Relaxed crystal structures

Cs2UO2Cl4 (C2/m), relaxed in r2SCAN:
{"group": "C2/m", "cell": {"a": 12.011, "b": 7.717, "c": 5.877, "beta": 100.99}, "sites": [["U", "2a", 0, 0, 0], ["Cs", "4i", 0.333, 0, 0.6754], ["O", "4i", 0.118, 0, 0.2352], ["Cl", "8j", 0.0998, 0.2516, 0.7968]]}

Cs4UO5 (I4), relaxed in r2SCAN:
{"group": "I4", "cell": {"a": 9.133, "c": 5.839}, "sites": [["U", "2a", 0, 0, 0], ["O", "2a", 0, 0, 0.3589], ["O", "8c", 0.2082, 0.0733, 0.9772], ["Cs", "8c", 0.3005, 0.099, 0.4761]]}

Cs2UO2Br4 (C2/m), relaxed in r2SCAN:
{"group": "C2/m", "cell": {"a": 12.439, "b": 8.102, "c": 6.146, "beta": 102.49}, "sites": [["U", "2a", 0, 0, 0], ["Cs", "4i", 0.3308, 0, 0.6716], ["O", "4i", 0.1151, 0, 0.229], ["Br", "8j", 0.101, 0.2538, 0.7969]]}

Cs2UO2Br4 (C2/m), relaxed in r2SCAN:
{"group": "C2/m", "cell": {"a": 11.776, "b": 6.994, "c": 9.995, "beta": 120.87}, "sites": [["U", "2a", 0, 0, 0], ["O", "4g", 0, 0.2549, 0], ["Br", "4i", 0.275, 0, 0.124], ["Br", "4i", 0.0633, 0, 0.3157], ["Cs", "4i", 0.2274, 0.5, 0.2552]]}

CsUO3Cl (C2/m), relaxed in r2SCAN:
{"group": "C2/m", "cell": {"a": 14.739, "b": 7.719, "c": 6.704, "beta": 119.85}, "sites": [["U", "4g", 0, 0.2234, 0], ["O", "4i", 0.0379, 0, 0.218], ["Cl", "4i", 0.07, 0.5, 0.3241], ["O", "8j", 0.1287, 0.2369, 0.0261], ["Cs", "4i", 0.1903, 0, 0.7408]]}

CsUO3I (Cmcm), relaxed in r2SCAN:
{"group": "Cmcm", "cell": {"a": 7.594, "b": 19.981, "c": 4.254}, "sites": [["Cs", "4c", 0, 0.1291, 0.25], ["U", "4c", 0, 0.4253, 0.25], ["O", "4c", 0, 0.5378, 0.25], ["O", "8g", 0.239, 0.4208, 0.25], ["I", "4c", 0, 0.7033, 0.25]]}

Cs2UO2I4 (C2/m), relaxed in r2SCAN:
{"group": "C2/m", "cell": {"a": 11.977, "b": 7.346, "c": 10.541, "beta": 120.89}, "sites": [["U", "2a", 0, 0, 0], ["O", "4g", 0, 0.2427, 0], ["I", "4i", 0.2934, 0, 0.136], ["I", "4i", 0.0607, 0, 0.321], ["Cs", "4i", 0.2031, 0.5, 0.2469]]}
